Relaxed point defects in Sr6Si2O (P21/c)

Each is one defect in a periodic cell, named by the atoms that it adds and removes. Nearby atoms may have rearranged, and its site needn't be the most stable one. Unless it was free, the lattice is the bulk crystal's, which may come from another functional.

One interstitial H atom (HO4Si8Sr24, net moment 1 μB), relaxed in r2SCAN with the lattice free:
37
Lattice="-7.0521 -0.0079 10.2341 0.1137 7.9853 10.2758 -0.0248 7.921 -10.2282" pbc="T T T"
Sr -0.581 8.087 -7.73
Sr -1.35 10.518 -4.599
Sr -2.304 6.349 -4.543
Si -0.144 12.634 -2.551
Si -3.369 8.597 -2.545
Si -0.158 4.63 -2.425
Sr -1.143 10.335 -0.565
Sr -1.233 2.307 -0.463
Sr -2.051 6.615 -0.475
O 0.023 7.98 -0.001
Sr -4.906 9.315 0.508
Si -3.838 7.07 2.437
Sr -0.922 8.41 2.583
Sr -2.905 4.122 2.668
Sr -2.586 12.102 2.765
H -2.38 9.896 3.774
Sr -4.587 9.452 4.483
Sr -5.61 5.304 4.554
O -3.468 3.97 5.141
O -3.425 12.153 5.269
Sr -2.215 6.33 5.655
Sr -1.324 10.602 5.755
Sr -4.171 3.724 7.581
Sr -4.167 11.699 7.567
Si -3.234 8.657 7.701
Sr -6.282 7.673 7.752
Sr -2.039 6.595 9.753
O 0.105 7.999 10.239
Sr -5.719 13.547 10.717
Sr -4.928 9.238 10.814
Sr -5.783 5.553 10.852
Si -6.543 11.269 12.719
Si -6.856 3.249 12.807
Si -3.497 7.275 12.794
Sr -5.533 5.397 14.782
Sr -4.66 9.499 14.822
Sr -6.307 7.773 17.997

N in place of one O atom (NO5Si12Sr36, charge -1), relaxed in r2SCAN:
54
Lattice="7.2048 7.6274 -0.0083 7.2377 0 10.3117 7.1719 -7.6274 -10.3282" pbc="T T T"
Sr 13.684 0.213 -7.866
Si 7.29 -4.279 -7.712
Sr 11.431 -3.637 -7.677
Si 10.579 -0.52 -7.726
Sr 9.429 -6.064 -5.652
Sr 8.689 -2.373 -5.653
Sr 9.419 1.571 -5.645
O 3.586 -3.814 -5.165
O 10.792 -3.817 -5.172
Sr 12.899 -5.25 -4.68
Sr 12.146 -1.567 -4.697
Sr 12.905 2.399 -4.685
Sr 10.15 -4.011 -2.67
Sr 10.166 3.63 -2.666
Si 7.056 -3.289 -2.577
Si 14.273 -3.285 -2.626
Si 10.948 0.505 -2.588
Si 18.09 0.503 -2.646
Sr 7.841 -0.175 -2.511
Sr 15.03 -0.198 -2.525
Sr 13.095 -5.414 -0.533
Sr 5.093 -1.414 -0.491
Sr 12.305 -1.442 -0.506
Sr 19.522 -1.401 -0.541
Sr 13.06 2.242 -0.508
Sr 5.842 2.251 -0.513
N 0.002 0 -0.002
O 7.211 0.007 -0.01
O 14.407 -0.008 -0.019
Sr 15.775 -2.251 0.485
Sr 8.555 -2.243 0.482
Sr 2.096 1.401 0.513
Sr 9.312 1.44 0.478
Sr 16.523 1.412 0.465
Sr 8.519 5.414 0.506
Sr 6.589 0.197 2.497
Sr 13.776 0.171 2.483
Si 14.56 3.286 2.549
Sr 11.451 -3.633 2.638
Si 3.528 -0.506 2.617
Si 10.668 -0.508 2.562
Si 7.345 3.283 2.599
Sr 11.466 4.007 2.641
Sr 8.709 -2.4 4.657
Sr 9.471 1.566 4.67
Sr 8.718 5.25 4.653
O 10.823 3.815 5.143
Sr 12.199 -1.575 5.619
Sr 12.927 2.373 5.626
Sr 12.19 6.062 5.623
Sr 10.189 3.636 7.649
Si 11.039 0.519 7.698
Si 14.326 4.277 7.683
Sr 7.934 -0.216 7.839

N in place of one O atom (NO5Si12Sr36, atomic moments summing to 0.2 μB), loosely relaxed in r2SCAN:
54
Lattice="7.2048 7.6274 -0.0083 7.2377 0 10.3117 7.1719 -7.6274 -10.3282" pbc="T T T"
N 14.373 -0.001 -10.332
Sr 13.674 0.193 -7.852
Si 10.563 -0.572 -7.762
Si 7.324 -4.296 -7.744
Sr 11.39 -3.677 -7.621
Sr 9.424 -6.088 -5.653
Sr 8.67 -2.378 -5.666
Sr 9.446 1.546 -5.676
O 10.788 -3.825 -5.157
O 10.788 3.811 -5.169
Sr 12.905 -5.253 -4.654
Sr 12.155 -1.582 -4.685
Sr 12.905 2.411 -4.669
Sr 10.141 -4.026 -2.658
Sr 10.138 3.616 -2.664
Si 7.057 -3.28 -2.578
Si 14.309 -3.284 -2.607
Si 10.958 0.507 -2.593
Si 18.083 0.493 -2.629
Sr 7.857 -0.175 -2.519
Sr 15.03 -0.198 -2.524
Sr 13.1 -5.39 -0.513
Sr 5.082 -1.42 -0.486
Sr 12.284 -1.44 -0.498
Sr 19.551 -1.384 -0.529
Sr 5.878 2.2 -0.487
Sr 13.059 2.253 -0.504
O 7.216 0.007 -0.013
O 14.392 -0.01 -0.004
Sr 8.556 -2.25 0.485
Sr 15.739 -2.197 0.467
Sr 2.06 1.376 0.504
Sr 9.326 1.432 0.479
Sr 16.527 1.413 0.467
Sr 8.517 5.396 0.493
Sr 6.591 0.195 2.508
Sr 13.762 0.172 2.504
Sr 11.479 -3.613 2.648
Si 3.535 -0.492 2.609
Si 10.66 -0.508 2.575
Si 7.31 3.284 2.589
Si 14.56 3.279 2.559
Sr 11.477 4.027 2.644
Sr 8.709 5.258 4.637
Sr 8.71 -2.409 4.65
Sr 9.46 1.575 4.665
O 10.821 3.822 5.138
Sr 12.944 2.382 5.644
Sr 12.188 6.083 5.632
Sr 12.165 -1.555 5.658
Sr 10.232 3.682 7.606
Si 11.056 0.572 7.742
Si 14.291 4.296 7.723
Sr 7.946 -0.195 7.843

One O vacancy (O5Si12Sr36), relaxed in r2SCAN:
53
Lattice="7.2048 7.6274 -0.0083 7.2377 0 10.3117 7.1719 -7.6274 -10.3282" pbc="T T T"
Si 7.287 -4.319 -7.751
Sr 11.477 -3.599 -7.657
Si 10.58 -0.521 -7.733
Sr 13.639 0.235 -7.721
Sr 9.446 -6.06 -5.668
Sr 8.682 -2.393 -5.688
Sr 9.425 1.566 -5.646
O 3.586 -3.813 -5.165
O 10.791 -3.817 -5.182
Sr 12.904 -5.246 -4.67
Sr 12.897 2.405 -4.656
Sr 12.134 -1.564 -4.643
Sr 10.114 -3.995 -2.687
Sr 10.164 3.634 -2.672
Si 7.043 -3.286 -2.582
Si 14.238 -3.233 -2.634
Si 10.937 0.527 -2.579
Si 18.114 0.531 -2.627
Sr 7.842 -0.187 -2.519
Sr 15.043 -0.17 -2.522
Sr 13 -5.255 -0.571
Sr 19.398 -1.482 -0.577
Sr 5.099 -1.417 -0.498
Sr 12.288 -1.399 -0.496
Sr 5.873 2.242 -0.513
Sr 13.058 2.256 -0.502
O 7.207 -0.006 -0.018
O 14.407 0.008 -0.006
Sr 8.556 -2.254 0.477
Sr 15.742 -2.24 0.489
Sr 9.326 1.401 0.471
Sr 16.515 1.419 0.474
Sr 8.614 5.255 0.546
Sr 2.217 1.486 0.553
Sr 6.572 0.172 2.499
Sr 13.77 0.19 2.495
Sr 11.451 -3.634 2.646
Si 3.501 -0.528 2.603
Si 10.677 -0.527 2.554
Si 7.378 3.236 2.612
Si 14.571 3.287 2.558
Sr 11.501 3.998 2.662
Sr 8.719 -2.403 4.63
Sr 9.483 1.565 4.619
Sr 8.713 5.248 4.647
O 10.825 3.82 5.157
Sr 12.19 -1.565 5.621
Sr 12.172 6.062 5.645
Sr 12.934 2.396 5.662
Sr 10.139 3.6 7.633
Sr 7.979 -0.234 7.698
Si 11.038 0.524 7.707
Si 14.328 4.32 7.728

One O vacancy (O11Si24Sr72, charge +1, atomic moments summing to 0.2 μB), relaxed in r2SCAN:
107
Lattice="-7.2377 7.6274 -10.3117 -7.2377 -7.6274 -10.3117 -14.3767 7.6274 10.3365" pbc="T T T"
Sr -15.183 0.191 -17.993
Sr -12.182 1.563 -15.971
O -18.067 3.817 -15.452
Sr -15.961 2.407 -14.929
Sr -11.538 3.603 -12.979
Si -10.73 0.53 -12.882
Sr -18.722 3.63 -12.948
Si -21.803 4.332 -12.862
Si -14.599 4.332 -12.866
Sr -13.818 -0.181 -12.812
Sr -8.662 -5.239 -10.839
Sr -9.361 -1.395 -10.824
Sr -15.797 2.247 -10.785
Sr -8.578 2.236 -10.8
Sr -9.469 6.133 -10.839
Sr -23.752 6.215 -10.801
Sr -16.573 6.218 -10.805
O -14.446 -0.003 -10.304
O -7.238 0.001 -10.311
O -14.447 7.624 -10.306
Sr -13.1 -2.249 -9.816
Sr -19.527 1.419 -9.796
Sr -12.34 1.418 -9.799
Sr -20.31 5.379 -9.791
Sr -13.139 5.374 -9.799
Si -7.101 -4.352 -7.763
Sr -15.091 0.179 -7.797
Sr -7.901 0.178 -7.802
Sr -22.301 7.827 -7.786
Sr -15.09 7.826 -7.796
Si -18.178 -0.532 -7.724
Si -10.979 -0.52 -7.736
Si -21.486 3.278 -7.717
Si -14.294 3.278 -7.726
Si -7.107 3.26 -7.706
Si -25.382 7.087 -7.703
Si -18.171 7.109 -7.712
Si -11.008 7.087 -7.723
Sr -10.185 -3.604 -7.637
Sr -24.545 4.005 -7.61
Sr -17.37 4.023 -7.645
Sr -10.191 3.997 -7.631
Sr -12.946 -2.398 -5.654
Sr -5.746 -2.405 -5.681
Sr -19.345 1.581 -5.67
Sr -4.961 1.553 -5.664
Sr -12.953 5.225 -5.652
Sr -5.737 5.223 -5.666
Sr -12.166 1.556 -5.647
Sr -20.152 5.237 -5.648
Sr -19.361 9.19 -5.646
Sr -12.168 9.188 -5.646
O -3.619 -3.813 -5.155
O -3.619 3.814 -5.155
O -18.024 3.823 -5.147
O -10.83 3.804 -5.139
Sr -16.686 -1.562 -4.639
Sr -9.492 -1.561 -4.64
Sr -23.117 2.404 -4.62
Sr -15.9 2.405 -4.634
Sr -8.701 2.39 -4.638
Sr -9.508 6.046 -4.615
Sr -23.892 6.075 -4.622
Sr -16.688 6.073 -4.639
Sr -23.106 10.034 -4.604
Sr -15.907 10.025 -4.632
Sr -18.662 3.631 -2.655
Sr -4.308 3.623 -2.676
Si -17.844 0.541 -2.563
Si -10.683 0.519 -2.573
Si -3.472 0.541 -2.584
Sr -11.484 3.605 -2.641
Si -7.366 4.349 -2.57
Si -21.746 4.369 -2.58
Si -14.56 4.352 -2.559
Si -10.675 8.16 -2.562
Sr -18.668 11.232 -2.649
Sr -13.763 -0.198 -2.489
Sr -6.552 -0.199 -2.501
Sr -20.952 7.45 -2.484
Sr -13.762 7.45 -2.489
Si -17.875 8.148 -2.549
Si -21.753 11.981 -2.522
Sr -8.543 2.249 -0.495
Sr -15.714 2.254 -0.486
Sr -16.513 6.21 -0.487
Sr -9.326 6.208 -0.491
Sr -15.752 9.877 -0.47
O -14.405 0.004 0.021
O -14.407 7.631 0.019
Sr -12.28 1.411 0.52
Sr -5.101 1.413 0.514
Sr -20.275 5.393 0.514
Sr -13.057 5.381 0.5
Sr -19.492 9.023 0.539
Sr -19.384 1.495 0.553
Sr -20.19 12.867 0.553
Sr -15.034 7.808 2.527
Si -14.254 3.296 2.581
Si -7.049 3.295 2.575
Si -18.122 7.099 2.596
Sr -17.315 4.025 2.693
Sr -10.13 3.998 2.662
Sr -12.892 5.222 4.643
O -10.786 3.811 5.166
Sr -16.671 6.066 5.685
Sr -13.669 7.438 7.707

One interstitial O atom (O7Si12Sr36, charge -2), loosely relaxed in r2SCAN:
55
Lattice="7.2048 7.6274 -0.0083 7.2377 0 10.3117 7.1719 -7.6274 -10.3282" pbc="T T T"
O 13.315 -1.888 -8.943
Sr 13.462 0.214 -7.948
Si 7.202 -4.271 -7.761
Sr 11.888 -3.296 -7.828
Si 10.321 -0.375 -7.665
Sr 9.467 -6.005 -5.79
Sr 8.733 -2.404 -5.762
Sr 9.342 1.612 -5.537
O 10.811 -3.75 -5.142
O 10.768 3.798 -5.124
Sr 12.918 -5.227 -4.735
Sr 12.856 2.378 -4.693
Sr 12.051 -1.557 -4.586
Sr 10.075 -4.026 -2.715
Si 14.274 -3.227 -2.655
Si 18.026 0.559 -2.71
Si 6.992 -3.337 -2.552
Sr 10.156 3.622 -2.589
Sr 7.792 -0.241 -2.484
Sr 14.998 -0.159 -2.533
Si 10.901 0.503 -2.509
Sr 13.077 -5.3 -0.648
Sr 19.523 -1.346 -0.627
Sr 5.859 2.226 -0.458
Sr 13.014 2.225 -0.471
Sr 5.015 -1.438 -0.412
Sr 12.298 -1.443 -0.434
O 14.465 -7.261 -0.259
O 7.179 -0.069 0.009
O 14.384 0.014 -0.017
Sr 16.479 1.448 0.44
Sr 8.515 -2.277 0.476
Sr 15.781 -2.209 0.519
Sr 9.313 1.347 0.548
Sr 2.09 1.474 0.564
Sr 8.307 5.296 0.7
Sr 6.584 0.044 2.527
Sr 13.823 0.183 2.524
Sr 11.374 -3.705 2.647
Si 3.464 -0.568 2.58
Si 10.725 -0.606 2.583
Si 14.495 3.334 2.584
Sr 11.359 3.943 2.669
Si 7.609 2.919 2.761
Sr 8.703 -2.424 4.687
Sr 9.534 1.459 4.716
Sr 8.67 5.224 4.652
O 10.837 3.84 5.199
Sr 12.224 -1.601 5.614
Sr 12.149 6.083 5.611
Sr 12.917 2.408 5.668
Sr 10.172 3.64 7.649
Si 11.091 0.526 7.721
Si 14.321 4.312 7.719
Sr 8.007 -0.2 7.832

One interstitial O atom (O7Si12Sr36), loosely relaxed in r2SCAN:
55
Lattice="7.2048 7.6274 -0.0083 7.2377 0 10.3117 7.1719 -7.6274 -10.3282" pbc="T T T"
Sr 13.765 0.189 -7.857
Si 7.34 -4.313 -7.786
Sr 11.324 -3.675 -7.79
Si 10.652 -0.537 -7.764
Sr 9.431 -6.07 -5.665
Sr 8.684 -2.391 -5.663
Sr 9.451 1.549 -5.681
O 10.769 -3.844 -5.167
O 10.793 3.807 -5.166
Sr 12.141 -1.6 -4.75
Sr 12.892 -5.232 -4.71
Sr 12.907 2.384 -4.665
Sr 10.118 -4.031 -2.663
Sr 10.134 3.62 -2.662
Si 14.333 -3.353 -2.592
Si 7.045 -3.277 -2.588
Si 10.947 0.487 -2.614
Sr 15.04 -0.221 -2.518
Sr 7.824 -0.141 -2.487
Si 18.133 0.433 -2.548
Sr 13.038 -5.437 -0.519
Sr 12.334 -1.456 -0.511
Sr 5.094 -1.392 -0.498
Sr 13.044 2.237 -0.517
Sr 19.478 -1.553 -0.433
Sr 5.708 2.314 -0.426
O 7.199 0.008 0.009
O 14.418 -0.02 -0.031
O 3.596 3.79 -0.001
O 7.198 7.618 -0.006
Sr 15.907 -2.335 0.402
Sr 2.146 1.571 0.404
Sr 8.573 -2.252 0.488
Sr 16.515 1.392 0.466
Sr 9.276 1.458 0.481
Sr 8.585 5.422 0.489
Si 3.474 -0.436 2.52
Sr 13.781 0.141 2.462
Sr 6.569 0.218 2.496
Sr 11.462 -3.624 2.645
Si 10.663 -0.489 2.578
Si 7.276 3.348 2.565
Si 14.564 3.272 2.558
Sr 11.49 4.025 2.638
Sr 8.723 -2.399 4.627
Sr 9.475 1.594 4.721
Sr 8.729 5.216 4.681
O 10.851 3.833 5.145
Sr 12.16 -1.553 5.643
Sr 12.935 2.375 5.634
Sr 12.178 6.068 5.641
Si 10.96 0.528 7.728
Sr 7.846 -0.186 7.839
Sr 10.281 3.661 7.768
Si 14.26 4.308 7.763

One interstitial O atom (O7Si12Sr36, charge -1, atomic moments summing to 0.2 μB), loosely relaxed in r2SCAN:
55
Lattice="7.2048 7.6274 -0.0083 7.2377 0 10.3117 7.1719 -7.6274 -10.3282" pbc="T T T"
Si 7.346 -4.334 -7.787
Sr 11.646 -3.72 -7.758
Si 10.677 -0.522 -7.816
Sr 13.863 0.146 -7.827
Sr 8.777 -2.431 -5.758
Sr 9.443 1.551 -5.689
Sr 9.449 -6.066 -5.618
O 10.841 -3.824 -5.148
Sr 12.133 -1.57 -4.708
Sr 12.903 2.382 -4.673
Sr 12.905 -5.239 -4.559
Sr 10.103 3.612 -2.683
Sr 10.154 -3.975 -2.62
Si 7.054 -3.332 -2.564
Si 10.948 0.501 -2.606
Si 18.103 0.556 -2.586
Si 14.256 -3.25 -2.542
Sr 7.885 -0.254 -2.53
Sr 15.016 -0.146 -2.5
Sr 19.508 -1.329 -0.566
Sr 5.937 2.246 -0.63
Sr 5.089 -1.444 -0.545
Sr 12.269 -1.417 -0.471
Sr 13.019 2.238 -0.471
Sr 13.171 -5.375 -0.43
O 7.184 -0.032 -0.048
O 14.405 0.009 -0.002
O 7.176 7.584 -0.007
Sr 15.764 -2.191 0.442
Sr 16.531 1.466 0.445
Sr 9.269 1.366 0.546
Sr 8.574 5.365 0.531
Sr 8.483 -2.218 0.622
Sr 2.422 1.388 0.649
O 4.568 2.024 1.186
Sr 6.034 0.48 2.32
Sr 13.797 0.171 2.496
Sr 11.485 -3.624 2.648
Si 10.765 -0.54 2.568
Si 14.504 3.246 2.588
Si 7.57 3.276 2.625
Sr 11.322 3.934 2.687
Si 10.361 6.871 2.791
Sr 8.669 -2.373 4.608
Sr 9.413 1.497 4.613
Sr 8.666 5.181 4.766
O 18.022 3.805 5.129
O 10.803 3.729 5.216
Sr 12.192 -1.585 5.604
Sr 12.922 2.377 5.626
Sr 12.13 6.089 5.596
Sr 10.167 3.596 7.613
Si 14.278 4.429 7.624
Si 11.003 0.493 7.685
Sr 7.94 -0.165 7.883

One Si vacancy (O6Si11Sr36, atomic moments summing to 0.4 μB), relaxed in r2SCAN:
53
Lattice="7.2048 7.6274 -0.0083 7.2377 0 10.3117 7.1719 -7.6274 -10.3282" pbc="T T T"
Sr 13.709 0.159 -7.857
Si 7.352 -4.392 -7.752
Si 10.629 -0.573 -7.809
Sr 11.43 -3.656 -7.702
Sr 9.469 -6.07 -5.698
Sr 8.686 -2.375 -5.714
O 10.784 -3.849 -5.213
O 10.805 3.766 -5.182
Sr 12.99 2.456 -4.765
Sr 12.894 -5.209 -4.67
Sr 12.034 -1.528 -4.689
Sr 10.081 -4.007 -2.699
Sr 10.181 3.553 -2.703
Si 6.993 -3.279 -2.598
Si 14.226 -3.227 -2.61
Si 18.19 0.523 -2.608
Sr 8.145 -0.281 -2.467
Sr 15.127 -0.179 -2.526
Sr 12.209 -1.288 -0.659
Sr 5.89 2.211 -0.563
Sr 13.056 -5.349 -0.52
Sr 5.135 -1.408 -0.542
Sr 19.495 -1.439 -0.521
Sr 13.172 2.335 -0.457
O 14.387 0.045 -0.06
O 7.221 -0.002 0.006
O 7.198 7.61 -0.005
Sr 15.698 -2.264 0.48
Sr 8.601 -2.233 0.541
Sr 2.119 1.39 0.484
Sr 16.555 1.394 0.465
Sr 8.562 5.36 0.461
Sr 9.266 1.431 0.643
Sr 6.516 0.176 2.513
Sr 13.707 0.186 2.451
Sr 11.554 -3.553 2.629
Si 3.457 -0.568 2.572
Si 7.341 3.287 2.574
Si 14.54 3.288 2.552
Si 10.653 -0.504 2.672
Sr 11.463 3.971 2.676
Sr 16.659 1.612 4.452
Sr 8.683 5.232 4.645
Sr 8.725 -2.393 4.663
Sr 9.455 1.568 4.719
O 10.829 3.812 5.171
Sr 12.174 6.044 5.646
Sr 12.184 -1.54 5.698
Sr 12.953 2.366 5.7
Sr 10.139 3.635 7.659
Si 14.343 4.334 7.729
Sr 7.857 -0.21 7.817
Si 10.919 0.539 7.752

One Si vacancy (O6Si11Sr36, charge +2), loosely relaxed in r2SCAN:
53
Lattice="7.2048 7.6274 -0.0083 7.2377 0 10.3117 7.1719 -7.6274 -10.3282" pbc="T T T"
Sr 13.701 0.177 -7.877
Si 10.619 -0.563 -7.751
Si 7.324 -4.365 -7.741
Sr 11.408 -3.668 -7.717
Sr 9.477 -6.08 -5.687
Sr 8.68 -2.402 -5.707
O 10.788 -3.828 -5.203
O 10.805 3.766 -5.169
Sr 12.131 -1.632 -4.757
Sr 12.999 2.485 -4.796
Sr 12.912 -5.244 -4.669
Sr 10.128 -4.054 -2.694
Sr 10.185 3.636 -2.7
Si 7.032 -3.282 -2.592
Si 14.206 -3.216 -2.614
Si 18.2 0.516 -2.598
Sr 7.916 -0.224 -2.462
Sr 15.165 -0.194 -2.522
Sr 13.071 -5.371 -0.553
Sr 12.271 -1.338 -0.574
Sr 5.089 -1.415 -0.486
Sr 19.487 -1.447 -0.511
Sr 5.847 2.238 -0.529
Sr 13.196 2.336 -0.413
O 14.377 0.054 -0.073
O 7.223 -0.01 0.004
O 7.193 7.608 -0.009
Sr 15.738 -2.28 0.467
Sr 8.535 -2.235 0.544
Sr 2.111 1.377 0.489
Sr 16.575 1.375 0.463
Sr 8.533 5.371 0.499
Sr 9.222 1.48 0.664
Sr 6.493 0.168 2.518
Sr 13.76 0.174 2.462
Si 14.578 3.263 2.547
Sr 11.497 -3.591 2.613
Si 3.446 -0.566 2.569
Si 10.699 -0.516 2.569
Si 7.316 3.281 2.603
Sr 11.502 3.972 2.691
Sr 16.647 1.621 4.484
Sr 8.726 5.221 4.627
Sr 8.713 -2.388 4.655
Sr 9.489 1.533 4.687
O 10.828 3.795 5.163
Sr 12.196 -1.547 5.648
Sr 12.952 2.372 5.695
Sr 12.167 6.034 5.664
Si 10.965 0.498 7.735
Sr 10.128 3.61 7.651
Si 14.357 4.307 7.743
Sr 7.894 -0.235 7.811

One Si vacancy (O6Si11Sr36, charge -2), relaxed in r2SCAN:
53
Lattice="7.2048 7.6274 -0.0083 7.2377 0 10.3117 7.1719 -7.6274 -10.3282" pbc="T T T"
Si 10.617 -0.627 -7.853
Sr 13.692 0.158 -7.851
Si 7.392 -4.416 -7.767
Sr 11.44 -3.651 -7.692
Sr 9.475 -6.068 -5.704
Sr 8.689 -2.359 -5.732
O 10.778 -3.85 -5.214
O 10.808 3.779 -5.168
Sr 12.884 -5.178 -4.668
Sr 12.987 2.466 -4.738
Sr 4.894 -1.558 -4.57
Sr 11.985 -1.469 -4.632
Sr 10.062 -4.004 -2.702
Sr 10.172 3.452 -2.706
Si 6.977 -3.285 -2.583
Si 14.266 -3.228 -2.617
Si 18.192 0.53 -2.621
Sr 8.176 -0.299 -2.501
Sr 15.136 -0.165 -2.511
Sr 12.2 -1.27 -0.718
Sr 5.152 -1.418 -0.559
Sr 5.904 2.205 -0.582
Sr 13.064 -5.322 -0.515
Sr 19.493 -1.434 -0.527
Sr 13.163 2.334 -0.462
O 14.406 0.041 -0.061
O 7.221 -0.004 0.006
Sr 8.564 5.349 0.444
Sr 8.632 -2.256 0.541
Sr 15.684 -2.269 0.482
Sr 2.134 1.386 0.489
Sr 16.561 1.395 0.48
Sr 9.28 1.41 0.659
Sr 13.662 0.178 2.441
Sr 6.52 0.175 2.509
Si 3.446 -0.595 2.584
Si 7.352 3.28 2.57
Si 14.521 3.284 2.562
Sr 11.62 -3.496 2.657
Si 10.579 -0.516 2.735
Sr 11.447 3.967 2.673
Sr 16.705 1.647 4.386
Sr 8.659 5.239 4.642
Sr 8.706 -2.395 4.666
Sr 9.441 1.577 4.739
O 10.839 3.811 5.166
Sr 12.174 6.041 5.64
Sr 12.979 2.345 5.692
Sr 10.156 3.644 7.648
Si 14.329 4.353 7.731
Sr 7.868 -0.199 7.821
Si 10.927 0.574 7.769
O 14.434 7.615 10.299

One Si vacancy (O6Si11Sr36, charge +1, atomic moments summing to 0.2 μB), loosely relaxed in r2SCAN:
53
Lattice="7.2048 7.6274 -0.0083 7.2377 0 10.3117 7.1719 -7.6274 -10.3282" pbc="T T T"
Sr 13.687 0.176 -7.86
Si 10.604 -0.562 -7.756
Si 7.329 -4.362 -7.742
Sr 11.424 -3.658 -7.707
Sr 9.474 -6.078 -5.702
Sr 8.693 -2.393 -5.689
O 10.783 -3.853 -5.206
O 10.798 3.759 -5.181
Sr 12.991 2.465 -4.765
Sr 12.9 -5.235 -4.675
Sr 12.075 -1.554 -4.677
Sr 10.082 -4.035 -2.713
Sr 10.195 3.607 -2.697
Si 6.974 -3.258 -2.596
Si 14.218 -3.221 -2.623
Si 18.191 0.514 -2.601
Sr 7.989 -0.246 -2.471
Sr 15.118 -0.162 -2.53
Sr 12.235 -1.306 -0.679
Sr 13.061 -5.359 -0.546
Sr 5.094 -1.409 -0.514
Sr 19.495 -1.444 -0.52
Sr 5.867 2.222 -0.539
Sr 13.179 2.308 -0.474
O 14.394 0.033 -0.064
O 7.227 -0.013 -0.008
O 7.195 7.608 -0.002
Sr 8.571 -2.254 0.515
Sr 15.732 -2.275 0.464
Sr 2.115 1.388 0.475
Sr 16.565 1.379 0.457
Sr 8.561 5.37 0.478
Sr 9.235 1.474 0.646
Sr 6.505 0.17 2.504
Sr 13.734 0.184 2.451
Si 14.558 3.278 2.538
Sr 11.504 -3.569 2.616
Si 3.453 -0.558 2.556
Si 10.679 -0.501 2.59
Si 7.33 3.277 2.577
Sr 11.479 3.981 2.68
Sr 16.634 1.633 4.475
Sr 8.699 5.224 4.621
Sr 8.72 -2.386 4.656
Sr 9.468 1.553 4.694
O 10.827 3.804 5.168
Sr 12.163 6.045 5.644
Sr 12.188 -1.531 5.655
Sr 12.95 2.37 5.693
Si 10.944 0.519 7.732
Sr 10.132 3.624 7.655
Si 14.351 4.322 7.727
Sr 7.874 -0.221 7.819

One interstitial Sr atom (O6Si12Sr37, charge +2), loosely relaxed in r2SCAN:
55
Lattice="7.2048 7.6274 -0.0083 7.2377 0 10.3117 7.1719 -7.6274 -10.3282" pbc="T T T"
Sr 14.153 0.336 -7.902
Sr 10.66 -5.074 -7.577
Si 7.454 -4.328 -7.61
Sr 12.1 -2.492 -7.507
Sr 8.768 -2.384 -5.586
O 11.075 -3.518 -5.5
O 10.716 3.756 -5.156
Sr 9.048 -6.348 -5.108
Sr 12.894 -5.192 -4.715
Sr 12.728 2.264 -4.709
Sr 12.234 -1.495 -4.369
Si 7.112 -3.414 -2.674
Sr 10.038 3.613 -2.685
Si 18.106 0.526 -2.643
Sr 10.182 -3.979 -2.507
Si 14.305 -3.431 -2.484
Sr 7.789 -0.26 -2.534
Si 10.852 0.481 -2.481
Sr 15.073 -0.391 -2.298
Sr 5.076 -1.485 -0.568
Sr 19.505 -1.359 -0.616
Sr 13.001 2.227 -0.577
Sr 5.876 2.231 -0.493
Sr 12.958 -5.466 -0.448
Sr 12.227 -1.459 -0.351
O 7.161 -0.09 -0.041
Sr 2.09 1.271 0.021
O 14.4 -0.116 0.092
Sr 8.499 5.291 0.391
Sr 8.533 -2.3 0.478
Sr 9.306 1.316 0.457
Sr 16.411 1.487 0.472
Sr 15.738 -2.333 0.588
Sr 6.547 0.051 2.448
Sr 13.673 0.206 2.506
Si 18.27 0.259 2.532
Si 7.278 3.149 2.507
Si 14.427 3.316 2.535
Sr 11.442 -3.853 2.636
Si 10.631 -0.633 2.556
Si 3.265 -0.515 2.589
Sr 11.376 3.951 2.583
Sr 8.691 -2.432 4.594
Sr 9.468 1.453 4.621
Sr 8.663 5.08 4.614
Sr 16.55 1.59 4.688
O 10.76 3.751 5.083
Sr 12.17 -1.666 5.548
Sr 12.099 6.07 5.524
Sr 12.883 2.367 5.601
Sr 7.783 -0.21 7.648
Si 10.953 0.462 7.647
Sr 10.233 3.637 7.579
Si 14.184 4.332 7.685
O 7.255 -0.022 10.162

One interstitial Sr atom (O6Si12Sr37, atomic moments summing to 0.6 μB), loosely relaxed in r2SCAN:
55
Lattice="7.2048 7.6274 -0.0083 7.2377 0 10.3117 7.1719 -7.6274 -10.3282" pbc="T T T"
Si 7.567 -4.275 -7.891
Sr 13.904 0.268 -7.869
Si 10.828 -0.467 -7.807
Sr 11.339 -3.582 -7.721
Sr 9.52 -6.043 -5.713
Sr 9.599 1.538 -5.652
Sr 8.63 -2.529 -5.493
O 10.806 -3.788 -5.164
O 10.828 3.744 -5.16
Sr 12.212 -1.543 -4.804
Sr 12.914 -5.19 -4.705
Sr 12.947 2.387 -4.673
Si 14.379 -3.281 -2.711
Sr 10.242 -3.891 -2.645
Si 7.086 -3.317 -2.581
Sr 15.188 -0.155 -2.63
Si 10.992 0.448 -2.642
Si 18.267 0.613 -2.571
Sr 10.225 3.548 -2.648
Sr 7.86 -0.198 -2.514
Sr 13.203 -5.358 -0.559
Sr 12.46 -1.44 -0.577
Sr 5.123 -1.391 -0.536
Sr 19.594 -1.393 -0.485
Sr 13.223 2.154 -0.484
Sr 5.883 2.284 -0.46
O 14.71 -0.102 -0.186
O 7.159 0.022 -0.082
O 0.105 -0.01 -0.037
Sr 15.924 -2.432 0.077
Sr 16.761 1.462 0.311
Sr 2.228 1.372 0.409
Sr 8.469 -2.393 0.516
Sr 9.269 1.358 0.451
Sr 8.59 5.357 0.493
Sr 14.967 -0.391 2.325
Si 3.514 -0.503 2.543
Sr 6.619 0.184 2.503
Si 14.558 2.894 2.52
Sr 11.601 -3.456 2.626
Si 7.31 3.342 2.566
Si 9.754 -0.744 2.726
Sr 12.215 0.716 2.715
Sr 11.544 4.132 2.731
Sr 8.742 5.255 4.617
Sr 8.553 -2.687 4.662
Sr 9.361 1.624 4.748
O 10.893 3.965 5.193
Sr 12.022 -1.559 5.629
Sr 12.973 2.422 5.71
Sr 12.172 6.155 5.702
Sr 10.292 3.635 7.599
Sr 7.973 -0.231 7.785
Si 11.041 0.574 7.767
Si 14.393 4.324 7.775
